Relaxed surfaces of ZrPt2O4 (I41/a)

Miller indices refer to the conventional cell with roughly a = 5.7 Å, c = 9.6 Å. A slab's termination, or an adsorbate's site, needn't be the most stable one. Unless it was free, the lattice is the bulk crystal's, which may come from another functional.

A (101) slab (48 O, 24 Pt and 12 Zr atoms), relaxed in r2SCAN with the first 28 atoms held:
84
Lattice="6.292 0 0 -1.0214 10.2408 0 0 0 28.5843" pbc="T T F"
O 2.089 1.649 12.437
O 4.724 6.769 12.437
O 4.336 0.5 12.894
O 0.679 5.621 12.894
Zr 2.084 3.785 13.002
Zr 4.719 8.905 13.002
O 4.394 3.701 13.104
O 0.737 8.821 13.104
Pt 5.485 2.035 13.619
Pt 1.828 7.155 13.619
O 0.284 0.368 14.134
O 2.92 5.488 14.134
Zr 2.594 0.284 14.236
Zr 5.23 5.404 14.236
O 0.342 3.569 14.344
O 2.977 8.689 14.344
O 2.589 2.42 14.801
O 5.224 7.541 14.801
O 4.005 0.671 16.029
O 0.349 5.791 16.029
Pt 5.996 0.153 16.088
Pt 1.021 2.713 16.088
Pt 4.167 2.713 16.088
O 4.329 4.755 16.147
Pt 2.339 5.273 16.088
Pt 0.511 7.833 16.088
Pt 3.657 7.833 16.088
O 0.673 9.875 16.147
O 4.693 0.504 7.623
O 1.044 5.624 7.621
O 3.386 4.053 7.89
O -0.274 9.181 7.896
O 0.583 2.406 8.173
O 3.216 7.527 8.166
Zr 4.765 2.357 8.31
Zr 1.106 7.475 8.31
Pt 1.695 0.669 8.615
Pt 4.335 5.785 8.602
Zr 1.596 4.155 8.896
Zr 4.223 9.27 8.893
O 5.503 4.275 9.223
O 1.843 9.395 9.227
O 2.883 2.092 9.441
O 5.518 7.209 9.437
O 5.205 1.047 10.007
O 1.55 6.169 10.006
Pt 4.98 3.947 11.144
Pt 1.324 9.066 11.147
Pt 3.619 1.342 11.168
Pt 0.487 1.368 11.213
O 0.659 3.398 11.2
O 3.009 4.461 11.152
Pt -0.039 6.462 11.166
Pt 3.123 6.488 11.213
O 3.295 8.519 11.203
O -0.648 9.582 11.157
O 5.747 2.989 17.257
O 2.124 8.182 17.281
O 1.719 1.911 17.797
O 4.336 6.981 17.831
O 1.866 4.95 18.047
O 4.385 9.998 17.982
Zr 2.041 10.231 18.045
Zr -0.45 5.094 18.116
Pt 2.936 3.31 18.55
Pt -0.717 8.426 18.472
O 0.484 6.812 18.746
O 4.025 1.595 18.924
O 0.334 10.103 19.046
Zr -0.142 1.516 19.127
O 4.049 4.886 19.232
Zr 2.587 6.608 19.517
O 0.008 3.523 19.57
O 2.438 8.689 20.02
Pt 4.69 3.812 20.877
O 4.205 6.908 20.911
Pt 4.546 8.86 20.899
O 5.852 0.655 20.979
O 1.678 5.485 21.078
Pt -0.267 6.068 21.216
Pt 0.751 8.425 21.204
Pt 2.49 4.026 22.061
Pt 4.66 1.672 22.172
O 3.197 2.54 22.949

A (001) slab (48 O, 24 Pt and 12 Zr atoms), relaxed in r2SCAN:
84
Lattice="5.7588 0 0 0 11.5175 0 0 0 29.39" pbc="T T F"
O 0.947 2.33 7.02
Pt 0.537 0.659 7.905
O 3.533 4.434 8.044
O 3.127 9.613 8.149
O 5.518 7.688 8.226
Pt 2.927 0.065 8.368
Zr 1.866 3.475 8.38
O 3.128 1.926 8.768
Zr 1.396 8.528 8.854
O 0.665 4.95 9.237
O 0.359 10.446 9.168
O 2.502 6.871 9.305
Pt 4.86 1.906 9.59
Pt 4.538 4.521 9.772
Pt 4.418 7.199 9.845
Pt 4.264 9.951 9.838
O 2.721 4.002 10.535
O 0.825 1.97 10.588
O 0.452 7.641 10.65
O 2.439 9.549 10.631
Zr 1.578 5.778 10.954
Zr 1.398 11.488 11.036
O 5.486 4.763 11.625
O 5.271 10.495 11.598
O 3.169 0.91 11.747
O 3.455 6.716 11.652
Pt 2.988 2.902 12.246
Pt 0.11 2.867 12.257
Pt 2.904 8.565 12.329
Pt 5.752 8.642 12.334
O 0.431 0.961 12.908
O 2.492 4.754 12.97
O 0.475 6.794 13.018
O 2.41 10.409 12.961
Zr 4.222 0.037 13.41
Zr 4.384 5.731 13.465
O 3.314 1.932 14.021
O 5.319 3.848 14.02
O 5.313 9.653 14.05
O 3.33 7.593 14.083
Pt 1.434 1.429 14.639
Pt 1.44 4.319 14.695
Pt 1.44 10.078 14.695
Pt 1.446 7.209 14.751
O 5.308 1.045 15.307
O 3.325 10.503 15.34
O 3.319 4.79 15.37
O 5.324 6.706 15.369
Zr 4.254 2.907 15.925
Zr 4.416 8.601 15.98
O 2.404 1.844 16.372
O 0.388 3.884 16.42
O 0.469 9.747 16.429
O 2.448 7.677 16.482
Pt 5.734 0.073 17.061
Pt 5.65 5.736 17.144
Pt 2.769 5.771 17.133
Pt 2.887 11.513 17.056
O 5.469 7.728 17.643
O 5.183 1.922 17.738
O 3.152 3.875 17.765
O 3.367 9.66 17.792
Zr 1.302 2.861 18.436
Zr 1.481 8.668 18.354
O 2.427 0.997 18.74
O 2.055 6.668 18.802
O 0.441 10.607 18.759
O 0.158 4.637 18.855
Pt 4.22 1.439 19.545
Pt 4.1 4.117 19.618
Pt 4.374 10.205 19.552
Pt 3.778 6.732 19.8
O 0.378 1.767 20.085
O 2.214 3.688 20.153
O 2.52 9.71 20.222
Zr 1.484 0.11 20.536
O 5.51 6.713 20.622
Zr 1.013 5.163 21.01
Pt 5.711 8.573 21.022
O 3.12 0.95 21.164
O 5.511 10.542 21.241
O 5.105 4.204 21.346
Pt 2.343 7.979 21.485
O 1.933 6.308 22.37

A (100) slab (32 O, 16 Pt and 8 Zr atoms), relaxed in r2SCAN:
56
Lattice="5.7588 0 0 0 9.5933 0 0 0 27.4325" pbc="T T F"
O 1.376 4.632 6.945
Pt 2.454 6.117 7.266
O 3.52 7.604 7.634
O 3.094 0.769 8.505
Pt 0.844 3.77 8.54
O 0.246 9.311 8.478
Zr 4.16 8.809 9.098
Zr 1.349 1.059 9.365
Pt 2.758 5.084 9.496
O 0.399 3.112 10.377
O 3.438 6.747 10.434
O 5.123 0.855 10.523
O 2.347 8.997 10.492
Pt 4.248 2.606 10.875
Pt 1.461 7.252 10.927
O 2.41 1.879 11.328
O 3.287 4.338 11.346
O 5.385 7.997 11.319
O 0.452 5.57 11.46
Zr 1.34 3.778 12.177
Zr 4.381 6.173 12.23
Pt 2.852 0.144 12.303
Pt 5.723 0.149 12.288
O 0.374 1.912 13.255
O 5.256 4.276 13.303
O 2.469 5.642 13.309
O 3.361 8.027 13.31
Pt 4.263 2.563 13.696
Pt 1.496 7.36 13.736
O 3.29 0.846 14.123
O 2.398 3.23 14.122
O 0.503 9.073 14.13
O 5.384 6.708 14.178
Pt 0.036 4.945 15.144
Pt 2.907 4.94 15.129
Zr 1.378 1.376 15.202
Zr 4.418 8.575 15.256
O 5.306 0.773 15.972
O 0.374 3.2 16.113
O 3.349 6.676 16.104
O 2.472 9.134 16.086
Pt 4.298 2.456 16.505
Pt 1.51 7.403 16.558
O 3.412 4.2 16.94
O 0.635 5.652 16.909
O 2.32 1.951 16.998
O 5.36 7.909 17.055
Pt 3.001 0.288 17.937
Zr 4.409 5.856 18.068
Zr 1.598 4.012 18.335
O 2.665 5.566 18.928
Pt 4.915 8.567 18.892
O 5.513 4.514 18.954
O 2.239 2.807 19.799
Pt 3.305 1.321 20.167
O 4.382 9.429 20.487

A (112) slab (64 O, 32 Pt and 16 Zr atoms), relaxed in r2SCAN with the first 40 atoms held:
112
Lattice="6.292 0 0 0 16.2882 0 0 0 27.4172" pbc="T T F"
O 2.92 1.023 12.024
O 2.92 9.167 12.024
Zr 5.23 1.018 12.156
Pt 0.511 4.072 12.156
Pt 3.657 4.072 12.156
Zr 2.084 7.126 12.156
Zr 5.23 9.162 12.156
Pt 0.511 12.216 12.156
Pt 3.657 12.216 12.156
Zr 2.084 15.27 12.156
O 4.394 7.121 12.288
O 4.394 15.265 12.288
O 2.089 5.085 13.003
O 2.089 13.229 13.003
O 0.349 2.412 13.347
O 0.349 10.556 13.347
O 0.342 7.768 13.355
O 0.342 15.912 13.355
Pt 2.339 2.036 13.709
Pt 5.485 6.108 13.709
Pt 2.339 10.18 13.709
Pt 5.485 14.252 13.709
O 4.329 1.66 14.07
O 4.336 4.448 14.062
O 4.329 9.804 14.07
O 4.336 12.592 14.062
O 2.589 7.131 14.414
O 2.589 15.275 14.414
O 0.284 5.095 15.129
O 0.284 13.239 15.129
Pt 1.021 0 15.261
Pt 4.167 0 15.261
Zr 5.74 3.054 15.261
Zr 2.594 5.09 15.261
Pt 1.021 8.144 15.261
Pt 4.167 8.144 15.261
Zr 5.74 11.198 15.261
Zr 2.594 13.234 15.261
O 1.758 3.049 15.393
O 1.758 11.193 15.393
O 2.483 0.72 6.784
Pt 1.243 1.797 7.727
O 3.656 9.822 7.93
O 5.844 12.633 7.908
O 2.979 4.145 7.991
O 3.177 12.612 7.97
Pt 4.511 14.182 7.975
O 1.245 14.907 8.239
O 1.529 7.094 8.276
Pt 2.842 16.08 8.442
Pt 6.004 16.175 8.556
O 4.449 1.196 8.844
O 5.605 5.06 8.898
Zr 4.601 11.179 8.933
Zr 1.379 12.916 8.917
Zr 4.518 3.294 9.045
Zr 1.569 5.135 9.021
Pt 3.189 8.197 9.024
Pt 6.218 8.026 9.108
O 0.549 2.994 9.195
O 0.577 11.003 9.259
O 4.734 9.077 9.997
O 2.995 6.495 10.217
O 2.927 11.761 10.315
O 2.977 15.11 10.277
O 2.888 3.699 10.369
Pt 4.858 14.493 10.444
Pt 1.737 2.031 10.59
Pt 4.968 6.078 10.553
Pt 1.774 10.123 10.597
O 0.585 13.795 10.838
O 0.653 5.709 10.998
O 0.696 8.471 11.045
O 0.591 0.471 11.103
O 5.168 3.014 11.314
O 5.205 11.228 11.374
O 5.75 0.97 16.015
O 5.756 9.158 15.972
O 3.954 3.614 16.289
O 4.021 11.849 16.257
O 4.023 14.636 16.42
O 4.143 6.503 16.501
Pt 2.868 1.983 16.838
Pt 2.95 10.265 16.877
Pt 5.98 14.244 16.896
Pt 6.105 5.966 16.986
O 1.82 8.574 17.043
O 1.697 0.392 17.083
O 1.819 5.421 17.213
O 1.671 13.925 17.181
O 6.234 2.896 17.414
O 0.247 11.204 17.701
O 4.015 0.993 18.18
Pt 4.632 3.796 18.276
Pt 1.515 3.696 18.398
Pt 1.823 12.314 18.422
Zr 3.11 15.358 18.389
Zr 0.121 0.804 18.521
Zr 3.457 6.483 18.54
Pt 5.051 12.267 18.533
O 5.399 15.307 18.525
Zr 1.071 9.245 18.849
O 5.531 6.39 19.016
O 3.434 13.4 19.076
O 3.084 4.604 19.295
Pt 3.912 10.035 19.31
O 1.591 16.111 19.441
O 2.377 7.746 19.538
O 5.576 9.092 19.466
O 2.081 10.814 19.706
O 0.657 2.598 19.851
Pt 6.134 4.622 19.978
